Relaxed structures: Pm-3m VRh3(110) on P-3m1 La2O3(0001)

4 cells of VRh3(110) on 6 of La2O3(0001), with [001] along [11-20]; the film is strained by +4.1% and −4.4% in the plane and −0.2% along its normal. The learned potential PET-MAD placed the film on the substrate, for up to three pairs of terminations. DFT then relaxed up to 6 Å on each side of the interface, with the rest of the substrate held and the rest of the film rigid, and the same atoms of each slab alone.

The interface (36 La, 54 O, 60 Rh and 20 V atoms), relaxed in r2SCAN+rVV10:
170
Lattice="3.9241 0 0 0 20.3902 0 0 0 44.8" pbc="T T F"
O 3.923 2.262 7.272
O 1.961 5.66 7.272
O 3.923 9.059 7.272
O 1.961 12.457 7.272
O 3.923 15.856 7.272
O 1.961 19.254 7.272
La 1.959 1.127 7.9
La 3.921 4.525 7.9
La 1.959 7.924 7.9
La 3.921 11.322 7.9
La 1.959 14.72 7.9
La 3.921 18.119 7.9
O 0.003 0.007 9.435
O 1.965 3.405 9.435
O 0.003 6.803 9.435
O 1.965 10.202 9.435
O 0.003 13.6 9.435
O 1.965 16.998 9.435
La 3.921 2.263 10.929
La 1.959 5.662 10.929
La 3.921 9.06 10.929
La 1.959 12.459 10.929
La 3.921 15.857 10.929
La 1.959 19.255 10.929
O 1.964 1.134 11.602
O 0.002 4.532 11.602
O 1.964 7.93 11.602
O 0.002 11.329 11.602
O 1.964 14.727 11.602
O 0.002 18.126 11.602
O 0 2.266 13.368
O 1.962 5.664 13.368
O 0 9.062 13.368
O 1.962 12.461 13.368
O 0 15.859 13.368
O 1.962 19.257 13.368
La 1.962 1.133 14.026
La 0 4.531 14.026
La 1.962 7.929 14.026
La 0 11.328 14.026
La 1.962 14.726 14.026
La 0 18.125 14.026
O 0 0 15.517
O 1.962 3.398 15.517
O 0 6.797 15.517
O 1.962 10.195 15.517
O 0 13.593 15.517
O 1.962 16.992 15.517
La 0 2.266 17.007
La 1.962 5.664 17.007
La 0 9.062 17.007
La 1.962 12.461 17.007
La 0 15.859 17.007
La 1.962 19.257 17.007
O 1.962 1.133 17.666
O 0 4.531 17.666
O 1.962 7.929 17.666
O 0 11.328 17.666
O 1.962 14.726 17.666
O 0 18.125 17.666
O 0.008 2.26 19.434
O 1.873 5.654 19.4
O 1.953 12.454 19.438
O 0.092 15.851 19.399
O 3.853 9.095 19.677
O 2.031 19.293 19.679
La 3.826 4.532 20.129
La 2.062 14.73 20.133
La 1.953 1.219 20.159
La 1.903 7.827 20.158
La 0.009 11.415 20.156
La 0.056 18.022 20.157
O 3.722 6.41 21.582
O 2.174 16.612 21.581
O 1.785 3.673 21.821
O 0.187 13.881 21.818
O 0.455 0.681 21.983
O 1.451 10.874 22
O 1.77 8.137 22.588
O 0.208 18.337 22.589
La 1.641 5.885 23.091
La 3.726 9.226 23.139
La 0.325 16.09 23.096
La 2.178 19.43 23.124
La 0.562 2.445 23.5
La 1.36 12.641 23.513
O 2.527 1.149 24.153
O 3.323 11.337 24.155
O 3.548 4.992 24.311
O 2.336 15.19 24.309
Rh 3.025 8.394 25.762
Rh 2.837 18.593 25.756
V 2.788 0.786 25.931
Rh 2.854 3.422 25.858
V 3.209 5.878 25.92
V 3.07 10.981 25.933
Rh 3.009 13.616 25.861
V 2.663 16.074 25.92
Rh 1.105 7.081 26.839
Rh 0.834 17.277 26.833
Rh 0.931 2.02 26.961
Rh 1.06 9.663 26.952
Rh 1.008 12.215 26.962
Rh 0.878 19.858 26.952
Rh 0.944 4.545 27.189
Rh 0.995 14.742 27.187
Rh 2.898 0.774 28.427
V 2.951 3.323 28.4
Rh 2.939 5.891 28.429
V 2.98 8.434 28.424
Rh 2.965 10.969 28.429
V 2.915 13.518 28.399
Rh 2.924 16.087 28.428
V 2.886 18.629 28.424
Rh 0.947 2.069 29.712
Rh 0.982 7.182 29.676
Rh 0.995 9.711 29.691
Rh 0.992 12.264 29.713
Rh 0.957 17.378 29.675
Rh 0.944 19.907 29.691
Rh 0.972 4.634 29.765
Rh 0.967 14.829 29.765
V 2.932 0.798 31.04
Rh 2.932 3.347 31.04
V 2.932 5.895 31.04
Rh 2.932 8.444 31.04
V 2.932 10.993 31.04
Rh 2.932 13.542 31.04
V 2.932 16.091 31.04
Rh 2.932 18.639 31.04
Rh 0.97 2.072 32.37
Rh 0.97 4.621 32.37
Rh 0.97 7.17 32.37
Rh 0.97 9.719 32.37
Rh 0.97 12.267 32.37
Rh 0.97 14.816 32.37
Rh 0.97 17.365 32.37
Rh 0.97 19.914 32.37
Rh 2.933 0.799 33.66
V 2.937 3.346 33.715
Rh 2.933 5.896 33.66
V 2.937 8.444 33.715
Rh 2.933 10.994 33.66
V 2.937 13.541 33.715
Rh 2.933 16.091 33.66
V 2.937 18.639 33.715
Rh 0.969 2.071 34.99
Rh 0.968 4.622 34.987
Rh 0.969 7.168 34.99
Rh 0.968 9.719 34.987
Rh 0.969 12.266 34.99
Rh 0.968 14.817 34.987
Rh 0.969 17.363 34.99
Rh 0.968 19.915 34.987
Rh 2.932 3.349 36.258
Rh 2.932 8.447 36.258
Rh 2.932 13.544 36.258
Rh 2.932 18.642 36.258
V 2.939 0.798 36.417
V 2.939 5.896 36.417
V 2.939 10.994 36.417
V 2.939 16.091 36.417
Rh 0.972 2.048 37.552
Rh 0.976 4.643 37.551
Rh 0.972 7.145 37.552
Rh 0.976 9.741 37.551
Rh 0.972 12.243 37.552
Rh 0.976 14.838 37.551
Rh 0.972 17.341 37.552
Rh 0.976 19.936 37.551

The strained slab of Pm-3m VRh3(110) alone (60 Rh and 20 V atoms), relaxed in r2SCAN+rVV10:
80
Lattice="3.9241 0 0 0 20.3902 0 0 0 25.6" pbc="T T F"
Rh 2.931 3.356 6.959
Rh 2.931 8.454 6.959
Rh 2.931 13.552 6.959
Rh 2.931 18.649 6.959
V 2.933 0.808 7.099
V 2.933 5.906 7.099
V 2.933 11.004 7.099
V 2.933 16.101 7.099
Rh 0.969 2.073 8.056
Rh 0.969 4.64 8.056
Rh 0.969 7.171 8.056
Rh 0.969 9.738 8.056
Rh 0.969 12.268 8.056
Rh 0.969 14.835 8.056
Rh 0.969 17.366 8.056
Rh 0.969 19.933 8.056
Rh 2.931 0.807 9.477
V 2.933 3.357 9.474
Rh 2.931 5.905 9.477
V 2.933 8.455 9.474
Rh 2.931 11.003 9.477
V 2.933 13.552 9.474
Rh 2.931 16.1 9.477
V 2.933 18.65 9.474
Rh 0.969 2.083 10.801
Rh 0.969 4.63 10.8
Rh 0.969 7.18 10.801
Rh 0.969 9.728 10.8
Rh 0.969 12.278 10.801
Rh 0.969 14.825 10.8
Rh 0.969 17.375 10.801
Rh 0.969 19.923 10.8
V 2.932 0.808 12.128
Rh 2.932 3.357 12.128
V 2.932 5.905 12.128
Rh 2.932 8.454 12.128
V 2.932 11.003 12.128
Rh 2.932 13.552 12.128
V 2.932 16.101 12.128
Rh 2.932 18.649 12.128
Rh 0.97 2.082 13.457
Rh 0.97 4.631 13.457
Rh 0.97 7.18 13.457
Rh 0.97 9.729 13.457
Rh 0.97 12.277 13.457
Rh 0.97 14.826 13.457
Rh 0.97 17.375 13.457
Rh 0.97 19.924 13.457
Rh 2.933 0.809 14.748
Rh 2.933 5.906 14.748
Rh 2.933 11.004 14.748
Rh 2.933 16.101 14.748
V 2.937 3.356 14.802
V 2.937 8.454 14.802
V 2.937 13.551 14.802
V 2.937 18.649 14.802
Rh 0.969 2.081 16.077
Rh 0.968 4.632 16.075
Rh 0.969 7.178 16.077
Rh 0.968 9.729 16.075
Rh 0.969 12.276 16.077
Rh 0.968 14.827 16.075
Rh 0.969 17.373 16.077
Rh 0.968 19.924 16.075
Rh 2.932 3.359 17.346
Rh 2.932 8.457 17.346
Rh 2.932 13.554 17.346
Rh 2.932 18.652 17.346
V 2.938 0.808 17.505
V 2.938 5.906 17.505
V 2.938 11.004 17.505
V 2.938 16.101 17.505
Rh 0.972 2.058 18.64
Rh 0.976 4.653 18.639
Rh 0.972 7.155 18.64
Rh 0.976 9.751 18.639
Rh 0.972 12.253 18.64
Rh 0.976 14.848 18.639
Rh 0.972 17.351 18.64
Rh 0.976 19.946 18.639

The interface (36 La, 54 O, 60 Rh and 20 V atoms), relaxed in r2SCAN+rVV10:
170
Lattice="3.9241 0 0 0 20.3902 0 0 0 44.8" pbc="T T F"
O 3.923 2.262 7.091
O 1.961 5.66 7.091
O 3.923 9.059 7.091
O 1.961 12.457 7.091
O 3.923 15.856 7.091
O 1.961 19.254 7.091
La 1.959 1.127 7.719
La 3.921 4.525 7.719
La 1.959 7.924 7.719
La 3.921 11.322 7.719
La 1.959 14.72 7.719
La 3.921 18.119 7.719
O 0.003 0.007 9.254
O 1.965 3.405 9.254
O 0.003 6.803 9.254
O 1.965 10.202 9.254
O 0.003 13.6 9.254
O 1.965 16.998 9.254
La 3.921 2.263 10.748
La 1.959 5.662 10.748
La 3.921 9.06 10.748
La 1.959 12.459 10.748
La 3.921 15.857 10.748
La 1.959 19.255 10.748
O 1.964 1.134 11.421
O 0.002 4.532 11.421
O 1.964 7.93 11.421
O 0.002 11.329 11.421
O 1.964 14.727 11.421
O 0.002 18.126 11.421
O 0 2.266 13.187
O 1.962 5.664 13.187
O 0 9.062 13.187
O 1.962 12.461 13.187
O 0 15.859 13.187
O 1.962 19.257 13.187
La 1.962 1.133 13.845
La 0 4.531 13.845
La 1.962 7.929 13.845
La 0 11.328 13.845
La 1.962 14.726 13.845
La 0 18.125 13.845
O 0 0 15.336
O 1.962 3.398 15.336
O 0 6.797 15.336
O 1.962 10.195 15.336
O 0 13.593 15.336
O 1.962 16.992 15.336
La 0 2.266 16.826
La 1.962 5.664 16.826
La 0 9.062 16.826
La 1.962 12.461 16.826
La 0 15.859 16.826
La 1.962 19.257 16.826
O 1.962 1.133 17.485
O 0 4.531 17.485
O 1.962 7.929 17.485
O 0 11.328 17.485
O 1.962 14.726 17.485
O 0 18.125 17.485
O 1.962 5.702 19.202
O 1.962 12.47 19.194
O 1.962 19.306 19.214
O 0 2.232 19.341
O 0 8.979 19.401
O 0 15.866 19.453
La 1.962 1.099 19.873
La 0 4.606 19.898
La 0 11.365 19.929
La 0 18.145 19.939
La 1.963 7.882 20.008
La 1.962 14.604 20.051
O 0 13.349 21.287
O 1.962 3.577 21.429
O 0.001 6.464 21.442
O 1.963 10.409 21.491
O 3.924 20.339 21.495
O 1.96 17.474 21.559
La 0 2.347 22.598
O 1.963 14.821 22.822
La 0.001 9.24 22.859
La 1.962 5.665 23.023
O 1.963 7.966 22.996
La 1.963 12.444 23.026
La 0.001 16.068 22.964
La 1.962 19.455 22.966
O 1.962 1.335 23.331
O 0.001 11.342 23.731
O 0 4.449 23.79
O 0 18.454 24.159
Rh 1.962 14.633 24.999
Rh 1.962 17.46 24.989
Rh 1.962 2.443 25.089
Rh 1.963 8.028 25.107
V 0 3.815 25.521
Rh 0 10.961 25.963
V 0.001 18.805 26.081
Rh 0.001 0.938 26.22
Rh 0.001 6.125 26.204
V 0.001 13.714 26.25
Rh 0 16.176 26.238
V 0.001 8.572 26.31
Rh 1.963 4.559 27.035
Rh 1.962 12.381 27.177
Rh 1.963 19.952 27.238
Rh 1.963 9.813 27.454
Rh 1.962 14.914 27.532
Rh 1.963 2.063 27.613
Rh 1.963 7.148 27.559
Rh 1.962 17.453 27.557
V 0.001 11.069 28.595
V 0.001 0.905 28.746
V 0.001 5.955 28.732
Rh 0.001 3.451 28.759
Rh 0.001 8.545 28.841
Rh 0 13.595 28.764
V 0.001 16.183 28.806
Rh 0 18.741 28.785
Rh 1.962 4.741 30.033
Rh 1.962 12.348 30.027
Rh 1.963 2.199 30.132
Rh 1.963 7.278 30.13
Rh 1.963 9.825 30.106
Rh 1.963 14.895 30.134
Rh 1.963 17.475 30.114
Rh 1.962 20.022 30.065
Rh 0.001 0.901 31.408
V 0.001 3.449 31.408
Rh 0.001 5.998 31.408
V 0.001 8.547 31.408
Rh 0.001 11.096 31.408
V 0.001 13.645 31.408
Rh 0.001 16.193 31.408
V 0.001 18.742 31.408
Rh 1.962 2.182 32.7
Rh 1.962 4.735 32.74
Rh 1.962 7.279 32.7
Rh 1.962 9.833 32.74
Rh 1.962 12.377 32.7
Rh 1.962 14.93 32.74
Rh 1.962 17.474 32.7
Rh 1.962 20.028 32.74
Rh 0 3.445 33.987
Rh 0 8.542 33.987
Rh 0 13.64 33.987
Rh 0 18.738 33.987
V 0.003 0.886 34.126
V 0.003 5.984 34.126
V 0.003 11.081 34.126
V 0.003 16.179 34.126
Rh 1.962 2.132 35.314
Rh 1.962 7.23 35.314
Rh 1.962 12.328 35.314
Rh 1.962 17.425 35.314
Rh 1.962 4.709 35.447
Rh 1.962 9.807 35.447
Rh 1.962 14.904 35.447
Rh 1.962 20.002 35.447
V 0 3.459 36.495
V 0 8.557 36.495
V 0 13.654 36.495
V 0 18.752 36.495
Rh 0.002 0.951 36.677
Rh 0.002 6.049 36.677
Rh 0.002 11.146 36.677
Rh 0.002 16.244 36.677
Rh 1.967 3.065 37.742
Rh 1.967 8.162 37.742
Rh 1.967 13.26 37.742
Rh 1.967 18.358 37.742

The strained slab of Pm-3m VRh3(110) alone (60 Rh and 20 V atoms), relaxed in r2SCAN+rVV10:
80
Lattice="3.9241 0 0 0 20.3902 0 0 0 25.92" pbc="T T F"
Rh 1.966 8.691 6.648
Rh 1.966 14.099 6.618
Rh 1.965 18.358 6.617
Rh 1.965 3.407 6.65
Rh 0.001 0.967 7.695
Rh 0.001 6.004 7.702
Rh 0.002 11.043 7.697
Rh 0.001 16.201 7.7
V 0.002 3.464 7.894
V 0.002 8.551 7.886
V 0.001 13.685 7.859
V 0.001 18.728 7.865
Rh 1.964 12.396 8.893
Rh 1.964 20.014 8.918
Rh 1.963 2.164 9.031
Rh 1.963 4.744 9.018
Rh 1.963 7.28 8.992
Rh 1.963 9.861 9.054
Rh 1.963 14.948 9.07
Rh 1.963 17.458 9.051
V 0.002 0.909 10.263
V 0.002 6.011 10.278
V 0.002 11.107 10.265
V 0.002 16.203 10.313
Rh 0.001 3.461 10.38
Rh 0.001 8.557 10.379
Rh 0.001 13.642 10.366
Rh 0.001 18.764 10.365
Rh 1.963 7.278 11.648
Rh 1.963 12.373 11.626
Rh 1.963 20.032 11.649
Rh 1.963 2.18 11.655
Rh 1.963 4.738 11.672
Rh 1.963 9.835 11.679
Rh 1.963 14.925 11.683
Rh 1.963 17.481 11.66
Rh 0.002 0.911 12.98
V 0.002 3.46 12.98
Rh 0.002 6.008 12.98
V 0.002 8.557 12.98
Rh 0.002 11.106 12.98
V 0.002 13.655 12.98
Rh 0.002 16.203 12.98
V 0.002 18.752 12.98
Rh 1.963 2.192 14.273
Rh 1.963 4.745 14.312
Rh 1.963 7.289 14.273
Rh 1.963 9.843 14.312
Rh 1.963 12.387 14.273
Rh 1.963 14.94 14.312
Rh 1.963 17.484 14.273
Rh 1.963 20.038 14.312
Rh 0.001 3.455 15.559
Rh 0.001 8.553 15.559
Rh 0.001 13.65 15.559
Rh 0.001 18.748 15.559
V 0.004 0.896 15.698
V 0.004 5.994 15.698
V 0.004 11.091 15.698
V 0.004 16.189 15.698
Rh 1.963 2.143 16.887
Rh 1.963 7.24 16.887
Rh 1.963 12.338 16.887
Rh 1.963 17.435 16.887
Rh 1.963 4.72 17.019
Rh 1.963 9.817 17.019
Rh 1.963 14.915 17.019
Rh 1.963 20.012 17.019
V 0.001 3.469 18.067
V 0.001 8.567 18.067
V 0.001 13.665 18.067
V 0.001 18.762 18.067
Rh 0.003 0.961 18.249
Rh 0.003 6.059 18.249
Rh 0.003 11.156 18.249
Rh 0.003 16.254 18.249
Rh 1.968 3.075 19.315
Rh 1.968 8.172 19.315
Rh 1.968 13.27 19.315
Rh 1.968 18.368 19.315

The interface (36 La, 54 O, 60 Rh and 20 V atoms), relaxed in r2SCAN+rVV10:
170
Lattice="3.9241 0 0 0 20.3902 0 0 0 43.2" pbc="T T F"
O 3.923 2.262 6.521
O 1.961 5.66 6.521
O 3.923 9.059 6.521
O 1.961 12.457 6.521
O 3.923 15.856 6.521
O 1.961 19.254 6.521
La 1.959 1.127 7.149
La 3.921 4.525 7.149
La 1.959 7.924 7.149
La 3.921 11.322 7.149
La 1.959 14.72 7.149
La 3.921 18.119 7.149
O 0.003 0.007 8.684
O 1.965 3.405 8.684
O 0.003 6.803 8.684
O 1.965 10.202 8.684
O 0.003 13.6 8.684
O 1.965 16.998 8.684
La 3.921 2.263 10.178
La 1.959 5.662 10.178
La 3.921 9.06 10.178
La 1.959 12.459 10.178
La 3.921 15.857 10.178
La 1.959 19.255 10.178
O 1.964 1.134 10.851
O 0.002 4.532 10.851
O 1.964 7.93 10.851
O 0.002 11.329 10.851
O 1.964 14.727 10.851
O 0.002 18.126 10.851
O 0 2.266 12.617
O 1.962 5.664 12.617
O 0 9.062 12.617
O 1.962 12.461 12.617
O 0 15.859 12.617
O 1.962 19.257 12.617
La 1.962 1.133 13.275
La 0 4.531 13.275
La 1.962 7.929 13.275
La 0 11.328 13.275
La 1.962 14.726 13.275
La 0 18.125 13.275
O 0 0 14.766
O 1.962 3.398 14.766
O 0 6.797 14.766
O 1.962 10.195 14.766
O 0 13.593 14.766
O 1.962 16.992 14.766
La 0 2.266 16.256
La 1.962 5.664 16.256
La 0 9.062 16.256
La 1.962 12.461 16.256
La 0 15.859 16.256
La 1.962 19.257 16.256
O 1.962 1.133 16.915
O 0 4.531 16.915
O 1.962 7.929 16.915
O 0 11.328 16.915
O 1.962 14.726 16.915
O 0 18.125 16.915
O 3.922 2.255 18.714
O 1.954 5.67 18.706
O 3.909 9.067 18.678
O 1.964 12.45 18.715
O 0.008 15.866 18.706
O 1.977 19.263 18.678
La 1.957 1.114 19.364
La 3.922 4.525 19.352
La 1.941 7.947 19.362
La 0.006 11.309 19.364
La 1.964 14.72 19.352
La 0.022 18.142 19.361
O 2.016 3.429 20.814
O 2.014 10.132 20.841
O 3.87 13.625 20.815
O 3.872 20.327 20.841
O 3.801 6.866 20.898
O 2.084 17.062 20.898
La 3.829 2.257 22.308
La 2.099 5.628 22.344
La 2.057 12.453 22.308
La 3.787 15.823 22.343
La 3.65 9.047 22.443
La 2.234 19.242 22.442
O 1.873 1.14 22.864
O 0.137 4.475 22.893
O 0.089 11.335 22.862
O 1.825 14.671 22.895
O 1.677 7.889 23.164
O 0.282 18.084 23.163
Rh 1.205 1.388 24.905
Rh 0.862 4.073 24.897
Rh 0.753 11.583 24.904
Rh 1.098 14.269 24.897
Rh 1.11 6.624 24.997
Rh 1.273 9.123 24.979
Rh 0.846 16.819 24.997
Rh 0.687 19.317 24.979
V 2.949 0.222 26.208
V 3.006 5.305 26.155
V 2.934 10.416 26.208
V 2.878 15.5 26.157
Rh 2.934 2.77 26.263
Rh 2.948 12.965 26.263
Rh 3.023 7.839 26.353
Rh 2.859 18.034 26.353
Rh 0.951 1.488 27.53
Rh 0.984 4.027 27.538
Rh 1.006 11.683 27.53
Rh 0.974 14.222 27.537
Rh 1.014 6.568 27.576
Rh 1.005 9.138 27.561
Rh 0.944 16.762 27.575
Rh 0.954 19.333 27.562
V 2.953 2.759 28.81
V 2.93 12.953 28.811
Rh 2.927 0.218 28.879
Rh 2.957 5.293 28.881
V 2.971 7.852 28.86
Rh 2.954 10.413 28.879
Rh 2.925 15.488 28.881
V 2.912 18.047 28.86
Rh 0.979 1.482 30.191
Rh 0.979 4.031 30.191
Rh 0.979 6.58 30.191
Rh 0.979 9.129 30.191
Rh 0.979 11.677 30.191
Rh 0.979 14.226 30.191
Rh 0.979 16.775 30.191
Rh 0.979 19.324 30.191
V 2.941 0.208 31.52
Rh 2.941 2.756 31.52
V 2.941 5.305 31.52
Rh 2.941 7.854 31.52
V 2.941 10.403 31.52
Rh 2.941 12.952 31.52
V 2.941 15.5 31.52
Rh 2.941 18.049 31.52
Rh 0.978 1.483 32.841
Rh 0.978 4.027 32.844
Rh 0.978 6.581 32.841
Rh 0.978 9.125 32.844
Rh 0.978 11.678 32.841
Rh 0.978 14.223 32.844
Rh 0.978 16.776 32.841
Rh 0.978 19.32 32.844
Rh 2.941 0.207 34.143
Rh 2.941 5.304 34.143
Rh 2.941 10.402 34.143
Rh 2.941 15.5 34.143
V 2.941 2.759 34.164
V 2.941 7.856 34.164
V 2.941 12.954 34.164
V 2.941 18.052 34.164
Rh 0.978 1.479 35.554
Rh 0.979 4.036 35.559
Rh 0.978 6.576 35.554
Rh 0.979 9.134 35.559
Rh 0.978 11.674 35.554
Rh 0.979 14.231 35.559
Rh 0.978 16.772 35.554
Rh 0.979 19.329 35.559
V 2.941 0.21 36.553
V 2.941 5.308 36.553
V 2.941 10.405 36.553
V 2.941 15.503 36.553
Rh 2.941 2.754 36.687
Rh 2.941 7.852 36.687
Rh 2.941 12.949 36.687
Rh 2.941 18.047 36.687

The strained slab of Pm-3m VRh3(110) alone (60 Rh and 20 V atoms), relaxed in r2SCAN+rVV10:
80
Lattice="3.9241 0 0 0 20.3902 0 0 0 25.6" pbc="T T F"
Rh 0.974 1.442 6.949
Rh 0.977 4.047 6.95
Rh 0.974 6.539 6.949
Rh 0.977 9.144 6.95
Rh 0.974 11.637 6.949
Rh 0.977 14.242 6.95
Rh 0.974 16.734 6.949
Rh 0.977 19.34 6.95
V 2.939 0.195 8.103
V 2.939 5.293 8.103
V 2.939 10.391 8.103
V 2.939 15.488 8.103
Rh 2.937 2.744 8.26
Rh 2.937 7.841 8.26
Rh 2.937 12.939 8.26
Rh 2.937 18.036 8.26
Rh 0.975 1.471 9.517
Rh 0.975 4.017 9.518
Rh 0.975 6.568 9.517
Rh 0.975 9.115 9.518
Rh 0.975 11.666 9.517
Rh 0.975 14.213 9.518
Rh 0.975 16.763 9.517
Rh 0.975 19.31 9.518
Rh 2.937 0.195 10.843
V 2.938 2.744 10.816
Rh 2.937 5.293 10.843
V 2.938 7.842 10.816
Rh 2.937 10.39 10.843
V 2.938 12.939 10.816
Rh 2.937 15.488 10.843
V 2.938 18.037 10.816
Rh 0.975 1.469 12.143
Rh 0.975 4.018 12.143
Rh 0.975 6.567 12.143
Rh 0.975 9.116 12.143
Rh 0.975 11.664 12.143
Rh 0.975 14.213 12.143
Rh 0.975 16.762 12.143
Rh 0.975 19.311 12.143
V 2.937 0.195 13.472
Rh 2.937 2.744 13.472
V 2.937 5.292 13.472
Rh 2.937 7.841 13.472
V 2.937 10.39 13.472
Rh 2.937 12.939 13.472
V 2.937 15.488 13.472
Rh 2.937 18.036 13.472
Rh 0.974 1.47 14.793
Rh 0.974 4.015 14.796
Rh 0.974 6.568 14.793
Rh 0.974 9.112 14.796
Rh 0.974 11.665 14.793
Rh 0.974 14.21 14.796
Rh 0.974 16.763 14.793
Rh 0.974 19.307 14.796
Rh 2.936 0.194 16.095
V 2.937 2.746 16.116
Rh 2.936 5.292 16.095
V 2.937 7.843 16.116
Rh 2.936 10.389 16.095
V 2.937 12.941 16.116
Rh 2.936 15.487 16.095
V 2.937 18.039 16.116
Rh 0.973 1.466 17.506
Rh 0.974 4.023 17.512
Rh 0.973 6.563 17.506
Rh 0.974 9.121 17.512
Rh 0.973 11.661 17.506
Rh 0.974 14.218 17.512
Rh 0.973 16.759 17.506
Rh 0.974 19.316 17.512
V 2.937 0.197 18.505
V 2.937 5.295 18.505
V 2.937 10.392 18.505
V 2.937 15.49 18.505
Rh 2.937 2.741 18.639
Rh 2.937 7.839 18.639
Rh 2.937 12.936 18.639
Rh 2.937 18.034 18.639
